Relaxed point defects in BaZn2As2 (Pnma)

Each is one defect in a periodic cell, named by the atoms that it adds and removes. Nearby atoms may have rearranged, and its site needn't be the most stable one. Unless it was free, the lattice is the bulk crystal's, which may come from another functional.

One interstitial Zn atom (As24Ba12Zn25, charge +1, atomic moments summing to 0.5 μB), loosely relaxed in r2SCAN+rVV10:
61
Lattice="-9.9523 0 0 0 0 -10.8323 0 -12.6834 0" pbc="T T T"
As -6.468 -11.622 -10.411
As -6.471 -7.386 -10.379
As -6.471 -3.151 -10.42
Zn -9.042 -11.552 -10.319
Zn -8.977 -7.402 -10.285
Zn -9.042 -3.249 -10.319
Zn -5.453 -9.476 -9.501
Zn -5.458 -5.297 -9.501
Zn -7.59 -1.051 -9.505
Zn -5.186 -1.044 -9.431
As -9.734 -9.504 -9.072
As -9.731 -5.308 -9.069
As -9.923 -1.068 -9.08
Ba -2.517 -11.598 -8.91
Ba -2.523 -7.415 -8.933
Ba -2.519 -3.224 -8.909
Ba -7.514 -7.405 -7.265
Ba -7.453 -11.574 -7.207
Ba -7.454 -3.22 -7.208
As -4.741 -9.502 -7.121
As -4.743 -5.286 -7.121
As -4.606 -1.056 -7.066
Zn -0.471 -9.493 -6.649
Zn -0.47 -5.292 -6.648
Zn -0.469 -1.046 -6.609
Zn -3.962 -11.59 -5.916
Zn -3.997 -7.39 -5.938
Zn -3.959 -3.199 -5.913
As -1.465 -11.604 -5.828
As -1.493 -7.393 -5.834
As -1.461 -3.178 -5.828
As -8.454 -1.056 -4.999
As -8.464 -9.491 -4.935
As -8.462 -5.307 -4.935
Zn -5.926 -1.06 -4.908
Zn -5.95 -9.485 -4.84
Zn -5.948 -5.32 -4.84
Zn -9.466 -11.617 -4.136
Zn -9.497 -7.4 -4.103
Zn -9.465 -3.18 -4.136
As -5.204 -11.624 -3.685
As -5.174 -7.4 -3.651
As -5.204 -3.177 -3.685
Ba -2.455 -1.045 -3.559
Ba -2.447 -9.515 -3.514
Ba -2.444 -5.274 -3.515
Ba -7.4 -1.039 -2.023
Ba -7.432 -9.488 -1.879
Ba -7.434 -5.283 -1.878
As -0.245 -11.61 -1.733
As -0.271 -7.389 -1.693
As -0.248 -3.167 -1.733
Zn -4.485 -11.654 -1.305
Zn -4.491 -7.403 -1.252
Zn -4.48 -3.15 -1.308
Zn -0.996 -1.051 -0.588
Zn -1.023 -9.508 -0.51
Zn -1.021 -5.28 -0.505
As -3.548 -9.542 -0.408
As -3.547 -5.27 -0.407
As -3.492 -1.063 -0.433

As in place of one Ba atom (As25Ba11Zn24, charge +1), loosely relaxed in r2SCAN+rVV10:
60
Lattice="-9.9523 0 0 0 0 -10.8323 0 -12.6834 0" pbc="T T T"
As -6.506 -7.347 -10.445
As -6.502 -3.179 -10.436
Zn -9.019 -7.396 -10.308
Zn -9.014 -3.172 -10.303
As -6.508 -11.605 -10.224
Zn -8.981 -11.632 -10.054
Zn -5.413 -9.394 -9.686
Zn -5.399 -1.14 -9.679
Zn -5.472 -5.267 -9.589
As -9.761 -9.493 -9.115
As -9.737 -5.29 -9.098
As -9.754 -1.098 -9.096
Ba -2.519 -7.397 -8.963
Ba -2.518 -3.208 -8.956
Ba -2.458 -11.626 -8.946
As -6.477 -11.697 -7.73
Ba -7.565 -7.487 -7.318
Ba -7.551 -3.084 -7.311
As -4.876 -9.705 -7.208
As -4.824 -5.306 -7.18
As -4.774 -0.939 -7.193
Zn -0.407 -9.576 -6.706
Zn -0.554 -5.274 -6.706
Zn -0.426 -1 -6.701
As -1.533 -7.442 -5.908
Zn -3.998 -7.298 -5.881
Zn -4.024 -3.28 -5.883
As -1.549 -3.125 -5.889
Zn -3.914 -11.626 -5.83
As -1.479 -11.625 -5.836
As -8.473 -9.551 -4.996
As -8.561 -5.28 -5.018
As -8.458 -1.011 -5.02
Zn -6.003 -9.559 -4.882
Zn -6.024 -5.292 -4.901
Zn -5.976 -1.028 -4.87
Zn -9.452 -7.443 -4.159
Zn -9.44 -3.122 -4.163
Zn -9.462 -11.632 -4.134
As -5.243 -7.399 -3.721
As -5.248 -3.177 -3.705
As -5.224 -11.628 -3.634
Ba -2.391 -9.487 -3.542
Ba -2.382 -5.283 -3.526
Ba -2.387 -1.075 -3.535
Ba -7.493 -9.497 -1.872
Ba -7.483 -5.26 -1.923
Ba -7.484 -1.02 -1.878
As -0.255 -7.371 -1.76
As -0.245 -3.141 -1.756
As -0.204 -11.601 -1.69
Zn -4.344 -11.637 -1.32
Zn -4.509 -7.39 -1.327
Zn -4.504 -3.204 -1.316
As -3.492 -9.503 -0.465
Zn -0.976 -9.489 -0.522
As -3.498 -5.297 -0.454
Zn -0.98 -5.263 -0.527
As -3.486 -1.086 -0.458
Zn -0.966 -1.038 -0.511

As in place of one Ba atom (As25Ba11Zn24, charge -1), loosely relaxed in r2SCAN+rVV10:
60
Lattice="-9.9523 0 0 0 0 -10.8323 0 -12.6834 0" pbc="T T T"
As -6.491 -7.335 -10.471
As -6.474 -3.163 -10.419
Zn -9.016 -7.435 -10.323
Zn -8.991 -3.199 -10.303
As -6.49 -11.659 -10.205
Zn -8.966 -11.668 -10.059
Zn -5.492 -9.383 -9.609
Zn -5.471 -5.256 -9.574
Zn -5.47 -1.088 -9.477
As -9.821 -9.52 -9.14
As -9.734 -5.323 -9.107
As -9.783 -1.122 -9.114
Ba -2.518 -11.674 -8.954
Ba -2.529 -7.429 -8.958
Ba -2.523 -3.202 -8.937
As -6.884 -10.602 -7.805
Ba -7.521 -7.425 -7.362
Ba -7.517 -3.062 -7.3
As -4.762 -5.299 -7.179
As -4.623 -9.64 -7.119
As -4.703 -1.125 -7.13
Zn -0.455 -9.576 -6.71
Zn -0.496 -5.322 -6.688
Zn -0.402 -1.03 -6.682
Zn -3.975 -3.195 -5.955
Zn -3.984 -11.746 -5.915
As -1.527 -7.458 -5.873
Zn -4.044 -7.365 -5.949
As -1.467 -3.191 -5.864
As -1.496 -11.658 -5.847
As -8.413 -9.586 -5.066
As -8.473 -5.297 -5.006
As -8.461 -1.054 -4.979
Zn -5.925 -9.596 -4.863
Zn -5.959 -5.283 -4.898
Zn -6.002 -0.987 -4.947
Zn -9.464 -11.649 -4.179
Zn -9.405 -7.462 -4.199
Zn -9.452 -3.163 -4.15
As -5.223 -7.415 -3.7
As -5.214 -3.164 -3.705
As -5.198 -11.655 -3.621
Ba -2.429 -5.307 -3.556
Ba -2.445 -9.538 -3.546
Ba -2.413 -1.085 -3.54
Ba -7.463 -9.538 -1.891
Ba -7.456 -5.262 -1.931
Ba -7.45 -1.019 -1.88
As -0.243 -7.417 -1.789
As -0.203 -11.621 -1.719
As -0.246 -3.175 -1.739
Zn -4.489 -7.398 -1.326
Zn -4.501 -3.203 -1.315
Zn -4.464 -11.644 -1.249
Zn -1.015 -9.532 -0.548
Zn -0.978 -5.299 -0.542
Zn -1.006 -1.056 -0.532
As -3.526 -9.518 -0.444
As -3.487 -5.307 -0.444
As -3.53 -1.095 -0.427

As in place of one Ba atom (As25Ba11Zn24, charge -3), loosely relaxed in r2SCAN+rVV10:
60
Lattice="-9.9523 0 0 0 0 -10.8323 0 -12.6834 0" pbc="T T T"
As -6.453 -7.373 -10.425
As -6.461 -3.084 -10.407
As -6.454 -11.56 -10.298
Zn -8.958 -7.39 -10.301
Zn -8.986 -3.142 -10.313
Zn -5.519 -5.237 -9.558
Zn -5.406 -9.493 -9.531
Zn -5.466 -0.95 -9.42
As -9.887 -1.105 -9.179
As -9.821 -9.446 -9.131
As -9.691 -5.269 -9.108
Zn -8.639 -11.595 -9.04
Ba -2.527 -11.61 -9.01
Ba -2.534 -7.397 -8.93
Ba -2.528 -3.165 -8.941
Ba -7.466 -7.49 -7.279
Ba -7.459 -2.974 -7.325
As -4.756 -5.3 -7.178
As -7.445 -12.347 -7.054
As -4.718 -9.487 -7.15
As -4.481 -1.18 -7.115
Zn -0.583 -1.051 -6.763
Zn -0.46 -9.496 -6.697
Zn -0.433 -5.29 -6.693
Zn -4.015 -11.651 -5.995
As -1.538 -11.614 -5.923
Zn -4.058 -7.417 -5.904
Zn -3.941 -3.271 -5.927
As -1.518 -7.357 -5.842
As -1.445 -3.211 -5.833
Zn -6.505 -10.531 -5.7
As -8.57 -9.438 -5.001
As -8.387 -5.218 -5.029
As -8.457 -0.871 -5.037
Zn -5.887 -5.284 -4.863
Zn -5.879 -1.043 -4.878
Zn -9.611 -11.52 -4.176
Zn -9.455 -3.154 -4.217
Zn -9.455 -7.306 -4.149
As -5.22 -11.63 -3.697
As -5.225 -7.366 -3.669
As -5.186 -3.164 -3.676
Ba -2.521 -9.511 -3.597
Ba -2.461 -1.015 -3.586
Ba -2.443 -5.281 -3.502
Ba -7.367 -9.51 -2.002
Ba -7.405 -5.228 -1.911
As -0.233 -11.578 -1.807
As -0.21 -7.351 -1.75
As -0.205 -3.103 -1.798
Ba -7.466 -0.895 -1.834
Zn -4.535 -11.601 -1.263
Zn -4.469 -7.33 -1.327
Zn -4.494 -3.142 -1.287
Zn -0.955 -9.543 -0.578
Zn -1.008 -0.962 -0.602
As -3.482 -9.465 -0.485
Zn -0.937 -5.247 -0.536
As -3.517 -1.039 -0.465
As -3.465 -5.245 -0.4

As in place of one Ba atom (As25Ba11Zn24, charge -5), loosely relaxed in r2SCAN+rVV10:
60
Lattice="-9.9523 0 0 0 0 -10.8323 0 -12.6834 0" pbc="T T T"
As -6.322 -11.5 -10.499
As -6.465 -7.345 -10.429
Zn -8.973 -7.379 -10.314
Zn -8.986 -3.19 -10.262
As -6.459 -3.029 -10.287
Zn -5.406 -9.46 -9.563
Zn -5.533 -5.203 -9.518
Zn -8.592 -11.461 -9.434
As -9.868 -1.059 -9.304
As -9.865 -9.402 -9.164
Ba -2.577 -11.648 -9.057
As -9.712 -5.306 -9.044
Zn -6.033 -0.733 -8.983
Ba -2.556 -7.39 -8.916
Ba -2.519 -3.075 -8.936
As -7.584 -12.168 -7.38
Ba -7.462 -7.514 -7.298
As -4.686 -9.49 -7.193
Ba -7.617 -3.021 -7.237
As -4.795 -5.317 -7.143
As -4.571 -1.229 -7.024
Zn -9.773 -0.401 -6.788
Zn -0.475 -9.478 -6.715
Zn -0.489 -5.318 -6.633
Zn -4.006 -11.686 -6.023
As -1.538 -11.551 -5.966
Zn -4.06 -7.432 -5.903
Zn -3.871 -3.325 -5.899
Zn -6.513 -10.632 -5.847
As -1.523 -7.385 -5.814
As -1.391 -3.218 -5.841
As -8.551 -9.525 -5.049
As -8.379 -5.332 -4.994
Zn -6.008 -1.059 -4.862
Zn -5.886 -5.282 -4.814
As -8.505 -1.207 -4.697
Zn -9.542 -11.641 -4.203
Zn -9.414 -7.395 -4.145
Zn -9.49 -3.312 -4.071
As -5.2 -11.632 -3.778
Ba -2.409 -1.043 -3.693
Ba -2.502 -9.526 -3.605
As -5.192 -7.38 -3.65
As -5.163 -3.174 -3.637
Ba -2.436 -5.297 -3.472
Ba -7.324 -9.484 -2.055
Ba -7.376 -5.203 -1.863
As -0.229 -11.569 -1.845
As -0.214 -7.356 -1.759
As -0.241 -3.223 -1.701
Ba -7.498 -0.963 -1.695
Zn -4.499 -11.618 -1.376
Zn -4.439 -7.331 -1.302
Zn -4.498 -3.111 -1.23
Zn -1.026 -0.988 -0.692
Zn -0.963 -9.52 -0.615
As -3.468 -1.022 -0.555
As -3.463 -9.469 -0.514
Zn -0.977 -5.271 -0.467
As -3.495 -5.244 -0.339

As in place of one Ba atom (As25Ba11Zn24, charge -2, atomic moments summing to 0.5 μB), relaxed in r2SCAN+rVV10:
60
Lattice="-9.9523 0 0 0 0 -10.8323 0 -12.6834 0" pbc="T T T"
As -6.443 -7.375 -10.422
As -6.457 -3.099 -10.406
As -6.402 -11.561 -10.321
Zn -8.944 -7.419 -10.3
Zn -8.983 -3.151 -10.318
Zn -5.511 -5.248 -9.555
Zn -5.399 -9.483 -9.53
Zn -5.416 -0.976 -9.534
Zn -8.565 -11.677 -9.166
As -9.868 -1.109 -9.157
As -9.756 -9.504 -9.11
As -9.697 -5.281 -9.114
Ba -2.523 -11.591 -9.011
Ba -2.556 -3.164 -8.955
Ba -2.52 -7.401 -8.942
Ba -7.475 -7.487 -7.275
Ba -7.498 -3.047 -7.325
As -4.771 -5.274 -7.172
As -4.725 -9.46 -7.147
As -4.651 -1.056 -7.123
As -7.305 -12.406 -6.991
Zn -0.463 -9.496 -6.704
Zn -0.481 -5.274 -6.702
Zn -0.585 -1.057 -6.747
Zn -3.991 -11.585 -5.974
As -1.534 -11.618 -5.925
Zn -4.055 -7.398 -5.903
As -1.519 -7.357 -5.852
Zn -4.029 -3.207 -5.94
As -1.516 -3.181 -5.847
Zn -6.482 -10.481 -5.656
As -8.577 -9.455 -5.004
As -8.428 -5.232 -5.032
As -8.455 -0.886 -5.04
Zn -5.916 -5.297 -4.863
Zn -5.9 -1.057 -4.753
Zn -9.609 -11.528 -4.178
Zn -9.476 -3.167 -4.222
Zn -9.472 -7.322 -4.147
As -5.209 -11.622 -3.692
As -5.234 -7.374 -3.676
As -5.209 -3.178 -3.663
Ba -2.497 -9.494 -3.579
Ba -2.469 -1 -3.572
Ba -2.468 -5.284 -3.514
Ba -7.363 -9.505 -2.004
Ba -7.414 -5.242 -1.907
As -0.222 -11.58 -1.806
As -0.205 -3.095 -1.804
Ba -7.478 -0.888 -1.8
As -0.209 -7.35 -1.743
Zn -4.493 -11.589 -1.285
Zn -4.477 -7.331 -1.332
Zn -4.493 -3.141 -1.284
Zn -0.923 -9.549 -0.562
Zn -0.979 -0.953 -0.598
As -3.462 -9.459 -0.476
Zn -0.945 -5.244 -0.543
As -3.487 -1.037 -0.479
As -3.467 -5.244 -0.407

As in place of one Ba atom (As25Ba11Zn24, charge -4, atomic moments summing to 0.5 μB), loosely relaxed in r2SCAN+rVV10:
60
Lattice="-9.9523 0 0 0 0 -10.8323 0 -12.6834 0" pbc="T T T"
As -6.414 -11.511 -10.415
As -6.452 -7.339 -10.424
Zn -8.961 -7.38 -10.302
Zn -8.987 -3.155 -10.286
As -6.458 -3.006 -10.327
Zn -5.41 -9.467 -9.553
Zn -5.518 -5.19 -9.541
Zn -8.646 -11.517 -9.229
As -9.889 -1.08 -9.217
As -9.855 -9.415 -9.149
As -9.699 -5.282 -9.067
Ba -2.577 -11.638 -9.033
Ba -2.555 -3.108 -8.958
Zn -5.901 -0.784 -9.046
Ba -2.546 -7.395 -8.932
As -7.466 -12.255 -7.276
Ba -7.455 -7.506 -7.278
Ba -7.531 -3.04 -7.261
As -4.687 -9.475 -7.181
As -4.766 -5.302 -7.156
As -4.473 -1.192 -7.059
Zn -0.449 -1.011 -6.754
Zn -0.458 -9.499 -6.708
Zn -0.44 -5.304 -6.653
Zn -3.999 -11.648 -5.989
As -1.522 -11.609 -5.946
Zn -4.049 -7.418 -5.901
Zn -3.918 -3.291 -5.902
Zn -6.491 -10.584 -5.806
As -1.511 -7.368 -5.826
As -1.415 -3.203 -5.831
As -8.542 -9.492 -5.04
As -8.381 -5.281 -4.99
As -8.464 -1.041 -4.968
Zn -5.909 -1.037 -4.912
Zn -5.882 -5.279 -4.824
Zn -9.551 -11.596 -4.221
Zn -9.417 -7.365 -4.147
Zn -9.415 -3.188 -4.124
As -5.216 -11.625 -3.734
As -5.196 -7.365 -3.659
Ba -2.51 -9.531 -3.607
As -5.179 -3.157 -3.646
Ba -2.445 -1.019 -3.622
Ba -2.426 -5.276 -3.482
Ba -7.342 -9.497 -2.044
Ba -7.386 -5.204 -1.875
As -0.205 -11.578 -1.845
As -0.208 -7.356 -1.752
Ba -7.469 -0.924 -1.838
As -0.214 -3.168 -1.738
Zn -4.521 -11.626 -1.307
Zn -4.442 -7.335 -1.315
Zn -4.496 -3.104 -1.242
Zn -1.007 -0.973 -0.656
Zn -0.955 -9.543 -0.609
As -3.473 -9.475 -0.501
Zn -0.955 -5.25 -0.497
As -3.468 -1.024 -0.511
As -3.484 -5.243 -0.378

Ba in place of one As atom (As23Ba13Zn24, charge +1, atomic moments summing to 1 μB), loosely relaxed in r2SCAN+rVV10:
60
Lattice="-9.9523 0 0 0 0 -10.8323 0 -12.6834 0" pbc="T T T"
As -6.453 -11.61 -10.611
As -6.485 -7.305 -10.388
As -6.479 -3.249 -10.393
Zn -8.967 -11.626 -10.332
Zn -9.033 -7.331 -10.243
Zn -9.032 -3.275 -10.243
Zn -5.495 -9.478 -9.675
Zn -5.496 -1.066 -9.693
Zn -5.408 -5.279 -9.504
As -9.682 -9.526 -9.084
As -9.77 -5.305 -9.05
As -9.672 -1.076 -9.09
Ba -2.541 -11.646 -8.884
Ba -2.512 -7.402 -8.931
Ba -2.509 -3.19 -8.934
Ba -7.384 -11.635 -7.416
As -4.662 -1.088 -7.375
As -4.673 -9.503 -7.336
Ba -7.492 -7.39 -7.309
Ba -7.491 -3.181 -7.317
As -4.711 -5.286 -7.117
Zn -0.476 -9.552 -6.656
Zn -0.464 -1.015 -6.657
Zn -0.479 -5.28 -6.639
Zn -3.988 -7.411 -5.988
Zn -3.978 -3.154 -5.987
As -1.463 -7.416 -5.853
As -1.457 -3.148 -5.851
As -1.572 -11.629 -5.836
Zn -4.223 -11.637 -5.743
Zn -5.689 -1.168 -5.157
Zn -5.718 -9.39 -5.112
As -8.332 -9.542 -4.957
As -8.446 -5.286 -4.986
As -8.319 -1.043 -4.959
Zn -5.939 -5.269 -4.884
Zn -9.56 -11.639 -4.248
Zn -9.468 -7.41 -4.175
Zn -9.472 -3.168 -4.165
As -5.202 -7.388 -3.684
As -5.201 -3.137 -3.684
Ba -2.472 -5.278 -3.552
Ba -2.466 -9.499 -3.518
Ba -2.452 -1.055 -3.521
Ba -6.366 -11.659 -3.236
Ba -7.423 -5.291 -1.929
As -0.248 -11.612 -1.771
Ba -7.693 -9.166 -1.696
As -0.318 -7.337 -1.74
As -0.322 -3.21 -1.736
Ba -7.727 -1.362 -1.663
Zn -4.489 -7.398 -1.287
Zn -4.488 -3.19 -1.288
Zn -4.06 -11.626 -1.193
Zn -0.976 -9.505 -0.496
Zn -1.039 -5.284 -0.496
Zn -0.98 -1.053 -0.488
As -3.438 -9.45 -0.393
As -3.52 -5.296 -0.422
As -3.44 -1.128 -0.407

Ba in place of one As atom (As23Ba13Zn24, charge +3), loosely relaxed in r2SCAN+rVV10:
60
Lattice="-9.9523 0 0 0 0 -10.8323 0 -12.6834 0" pbc="T T T"
As -6.534 -11.609 -10.536
As -6.486 -7.31 -10.372
As -6.476 -3.233 -10.373
Zn -9.045 -11.631 -10.318
Zn -9.042 -7.32 -10.265
Zn -9.039 -3.282 -10.254
Zn -5.511 -9.471 -9.627
Zn -5.516 -1.064 -9.643
Zn -5.397 -5.273 -9.512
As -9.702 -9.517 -9.117
As -9.788 -5.304 -9.073
As -9.698 -1.084 -9.117
Ba -2.5 -7.395 -8.963
Ba -2.501 -3.189 -8.971
Ba -2.451 -11.638 -8.837
Ba -7.441 -11.629 -7.379
As -4.636 -9.516 -7.298
Ba -7.545 -7.365 -7.341
Ba -7.544 -3.211 -7.34
As -4.639 -1.054 -7.318
As -4.698 -5.289 -7.126
Zn -0.452 -9.547 -6.689
Zn -0.467 -5.282 -6.659
Zn -0.432 -1.02 -6.682
Zn -3.926 -7.382 -5.992
Zn -3.925 -3.187 -6
As -1.405 -7.421 -5.87
As -1.407 -3.147 -5.878
Zn -4.152 -11.626 -5.757
As -1.497 -11.627 -5.831
Zn -5.806 -9.263 -5.193
Zn -5.79 -1.308 -5.218
As -8.436 -5.282 -4.982
As -8.303 -9.545 -4.937
Zn -5.95 -5.283 -4.921
As -8.299 -1.04 -4.93
Zn -9.524 -11.634 -4.22
Zn -9.437 -7.392 -4.161
Zn -9.459 -3.185 -4.15
As -5.159 -7.415 -3.697
As -5.156 -3.141 -3.705
Ba -2.37 -9.463 -3.56
Ba -2.431 -5.288 -3.558
Ba -2.367 -1.105 -3.568
Ba -6.254 -11.659 -3.247
Ba -7.442 -5.288 -1.915
As -0.234 -11.607 -1.78
Ba -7.714 -9.177 -1.675
As -0.314 -7.342 -1.742
As -0.324 -3.2 -1.729
Ba -7.757 -1.368 -1.64
Zn -4.551 -7.381 -1.284
Zn -4.555 -3.205 -1.292
Zn -4.297 -11.632 -0.742
As -3.476 -9.469 -0.478
Zn -0.992 -9.52 -0.53
Zn -1.047 -5.283 -0.517
As -3.477 -1.11 -0.49
Zn -1 -1.027 -0.529
As -3.532 -5.293 -0.45

Ba in place of one As atom (As23Ba13Zn24, charge +5), relaxed in r2SCAN+rVV10:
60
Lattice="-9.9523 0 0 0 0 -10.8323 0 -12.6834 0" pbc="T T T"
As -6.511 -7.288 -10.486
As -6.511 -3.258 -10.496
Zn -9.31 -11.622 -10.29
Zn -8.978 -7.359 -10.33
Zn -8.974 -3.21 -10.326
Ba -6.016 -11.633 -9.773
Zn -5.389 -5.274 -9.555
Zn -5.117 -8.753 -9.351
Zn -5.108 -1.82 -9.348
As -9.596 -9.523 -9.108
As -9.66 -5.286 -9.101
As -9.579 -1.048 -9.105
Ba -2.303 -7.298 -8.973
Ba -2.299 -3.297 -8.984
Ba -2.393 -11.652 -8.877
Ba -7.538 -7.376 -7.288
Ba -7.543 -3.204 -7.281
As -4.759 -5.273 -7.177
As -4.861 -0.958 -7.155
As -4.861 -9.579 -7.145
Ba -7.805 -11.631 -6.923
Zn -0.476 -9.475 -6.662
Zn -0.436 -5.281 -6.691
Zn -0.474 -1.085 -6.669
Zn -3.948 -11.61 -5.964
Zn -4.001 -7.365 -6.009
Zn -4 -3.177 -6.016
As -1.495 -7.379 -5.897
As -1.49 -3.173 -5.899
As -1.456 -11.62 -5.826
As -8.505 -5.292 -4.974
As -8.533 -9.465 -4.882
Zn -5.968 -5.298 -4.918
As -8.534 -1.104 -4.887
Zn -6.002 -9.462 -4.828
Zn -5.999 -1.125 -4.842
Zn -9.526 -11.626 -4.074
Zn -9.54 -7.35 -4.119
Zn -9.537 -3.223 -4.12
As -5.221 -11.636 -3.706
As -5.199 -7.393 -3.726
As -5.202 -3.19 -3.732
Ba -2.438 -9.41 -3.579
Ba -2.488 -5.268 -3.552
Ba -2.43 -1.153 -3.583
Ba -7.451 -5.274 -1.967
Ba -7.494 -9.394 -1.931
Ba -7.501 -1.158 -1.945
As -0.263 -11.627 -1.704
As -0.285 -7.409 -1.706
As -0.28 -3.168 -1.702
Zn -4.066 -11.641 -1.579
Zn -4.506 -7.358 -1.334
Zn -4.503 -3.222 -1.344
Zn -0.982 -5.292 -0.569
Zn -1.037 -9.503 -0.539
Zn -1.017 -1.077 -0.534
As -3.614 -9.547 -0.386
As -3.492 -5.293 -0.445
As -3.596 -1.052 -0.386

Ba in place of one As atom (As23Ba13Zn24, charge -1), loosely relaxed in r2SCAN+rVV10:
60
Lattice="-9.9523 0 0 0 0 -10.8323 0 -12.6834 0" pbc="T T T"
As -6.498 -7.376 -10.486
As -6.635 -11.616 -10.363
As -6.469 -3.184 -10.444
Zn -9.022 -7.362 -10.303
Zn -8.984 -3.194 -10.279
Zn -9.043 -11.619 -10.155
Zn -5.525 -9.531 -9.675
Zn -5.514 -1.015 -9.658
Zn -5.495 -5.297 -9.594
As -9.779 -9.484 -9.07
As -9.747 -5.28 -9.146
As -9.794 -1.08 -9.073
Ba -2.589 -7.393 -8.977
Ba -2.596 -3.192 -8.982
Ba -2.692 -11.634 -8.819
Ba -7.472 -7.437 -7.355
Ba -7.414 -11.63 -7.256
As -4.764 -9.459 -7.315
Ba -7.47 -3.137 -7.324
As -4.771 -1.049 -7.262
As -4.777 -5.266 -7.196
Zn -0.477 -5.29 -6.753
Zn -0.541 -9.543 -6.662
Zn -0.535 -1.024 -6.657
Zn -4.068 -7.41 -6.027
Zn -4.061 -3.129 -6.014
As -1.519 -7.369 -5.928
As -1.5 -3.205 -5.925
As -1.636 -11.631 -5.798
Zn -4.282 -11.655 -5.583
As -8.458 -5.28 -5.058
As -8.436 -9.523 -5.005
As -8.4 -1.023 -4.977
Zn -5.786 -9.663 -4.938
Zn -5.944 -5.332 -4.903
Zn -5.73 -0.984 -4.813
Zn -9.483 -7.373 -4.251
Zn -9.542 -11.623 -4.223
Zn -9.474 -3.17 -4.226
As -5.262 -7.447 -3.739
As -5.244 -3.242 -3.722
Ba -2.401 -9.351 -3.618
Ba -2.52 -5.278 -3.587
Ba -2.368 -1.234 -3.594
Ba -5.269 -11.557 -2.392
Ba -7.434 -5.26 -1.959
Ba -7.721 -9.32 -1.875
Ba -7.646 -1.242 -1.854
As -0.28 -7.347 -1.8
As -0.26 -3.214 -1.776
As -0.128 -11.631 -1.723
Zn -2.538 -11.628 -1.481
Zn -4.515 -7.426 -1.363
Zn -4.503 -3.208 -1.353
Zn -1.034 -5.282 -0.555
Zn -0.987 -9.423 -0.478
As -3.529 -5.312 -0.472
As -3.533 -1.071 -0.489
Zn -1.008 -1.142 -0.476
As -3.479 -9.506 -0.446

Ba in place of one As atom (As23Ba13Zn24, charge +2, atomic moments summing to 0.4 μB), loosely relaxed in r2SCAN+rVV10:
60
Lattice="-9.9523 0 0 0 0 -10.8323 0 -12.6834 0" pbc="T T T"
As -6.461 -11.612 -10.616
As -6.484 -7.301 -10.381
As -6.464 -3.22 -10.365
Zn -8.976 -11.642 -10.33
Zn -9.038 -7.312 -10.249
Zn -9.034 -3.272 -10.244
Zn -5.506 -9.484 -9.676
Zn -5.485 -1.033 -9.665
Zn -5.399 -5.269 -9.509
As -9.68 -9.524 -9.105
As -9.781 -5.298 -9.057
As -9.674 -1.079 -9.086
Ba -2.488 -7.394 -8.951
Ba -2.518 -11.642 -8.891
Ba -2.499 -3.209 -8.927
Ba -7.43 -11.627 -7.413
As -4.649 -9.481 -7.35
Ba -7.534 -7.37 -7.334
Ba -7.545 -3.203 -7.336
As -4.672 -1.061 -7.299
As -4.706 -5.28 -7.113
Zn -0.47 -9.553 -6.682
Zn -0.477 -1.011 -6.675
Zn -0.482 -5.282 -6.642
Zn -3.939 -7.386 -5.986
Zn -3.941 -3.172 -5.969
As -1.43 -7.426 -5.855
Zn -4.211 -11.594 -5.787
As -1.552 -11.623 -5.842
As -1.427 -3.143 -5.845
Zn -5.768 -9.323 -5.213
Zn -5.824 -1.298 -5.19
As -8.318 -9.532 -4.956
As -8.447 -5.283 -4.973
Zn -5.954 -5.287 -4.906
As -8.333 -1.033 -4.939
Zn -9.55 -11.617 -4.236
Zn -9.461 -7.401 -4.159
Zn -9.467 -3.174 -4.144
As -5.181 -7.432 -3.691
As -5.174 -3.138 -3.677
Ba -2.427 -9.5 -3.523
Ba -2.443 -5.292 -3.546
Ba -2.417 -1.066 -3.512
Ba -6.342 -11.615 -3.25
Ba -7.432 -5.269 -1.908
As -0.242 -11.614 -1.769
Ba -7.732 -9.179 -1.662
As -0.321 -7.335 -1.735
As -0.313 -3.203 -1.724
Ba -7.726 -1.383 -1.649
Zn -4.504 -7.423 -1.28
Zn -4.495 -3.193 -1.267
Zn -4.063 -11.661 -1.181
Zn -0.989 -9.508 -0.5
Zn -1.045 -5.275 -0.506
Zn -0.975 -1.056 -0.482
As -3.454 -9.48 -0.398
As -3.528 -5.308 -0.438
As -3.431 -1.143 -0.381

Ba in place of one As atom (As23Ba13Zn24, charge +4, atomic moments summing to 0.4 μB), relaxed in r2SCAN+rVV10:
60
Lattice="-9.9523 0 0 0 0 -10.8323 0 -12.6834 0" pbc="T T T"
As -6.525 -7.284 -10.488
As -6.526 -3.266 -10.494
Zn -9.085 -11.624 -10.43
Zn -8.991 -7.366 -10.313
Zn -8.987 -3.204 -10.311
Ba -5.883 -11.63 -9.759
Zn -5.395 -5.278 -9.554
Zn -5.123 -8.732 -9.344
Zn -5.119 -1.839 -9.337
As -9.618 -9.524 -9.125
As -9.667 -5.287 -9.094
As -9.606 -1.051 -9.123
Ba -2.298 -7.303 -8.963
Ba -2.296 -3.29 -8.973
Ba -2.292 -11.646 -8.902
Ba -7.553 -7.382 -7.288
Ba -7.557 -3.196 -7.283
As -4.769 -5.276 -7.174
As -4.861 -9.565 -7.136
As -4.86 -0.982 -7.137
Ba -7.829 -11.631 -6.979
Zn -0.485 -9.468 -6.683
Zn -0.454 -5.281 -6.686
Zn -0.48 -1.091 -6.686
Zn -3.942 -11.614 -5.984
Zn -4.01 -7.365 -6.002
Zn -4.005 -3.181 -6.01
As -1.502 -7.377 -5.886
As -1.495 -3.179 -5.887
As -1.455 -11.621 -5.849
As -8.511 -5.291 -4.976
As -8.534 -9.481 -4.89
Zn -5.975 -5.298 -4.911
As -8.534 -1.09 -4.891
Zn -6.011 -9.468 -4.813
Zn -6.01 -1.12 -4.817
Zn -9.543 -11.628 -4.063
Zn -9.535 -7.359 -4.119
Zn -9.534 -3.212 -4.119
As -5.199 -11.635 -3.702
As -5.205 -7.393 -3.716
As -5.207 -3.193 -3.722
Ba -2.431 -9.411 -3.59
Ba -2.426 -1.149 -3.594
Ba -2.489 -5.275 -3.545
Ba -7.464 -5.275 -1.969
Ba -7.531 -9.449 -1.894
Ba -7.538 -1.099 -1.898
As -0.455 -11.623 -1.742
As -0.283 -7.404 -1.708
As -0.281 -3.167 -1.705
Zn -3.971 -11.64 -1.589
Zn -4.511 -7.359 -1.33
Zn -4.511 -3.219 -1.336
Zn -0.978 -5.289 -0.565
Zn -1.037 -9.49 -0.517
Zn -1.026 -1.082 -0.516
As -3.609 -9.528 -0.372
As -3.491 -5.292 -0.437
As -3.597 -1.068 -0.37
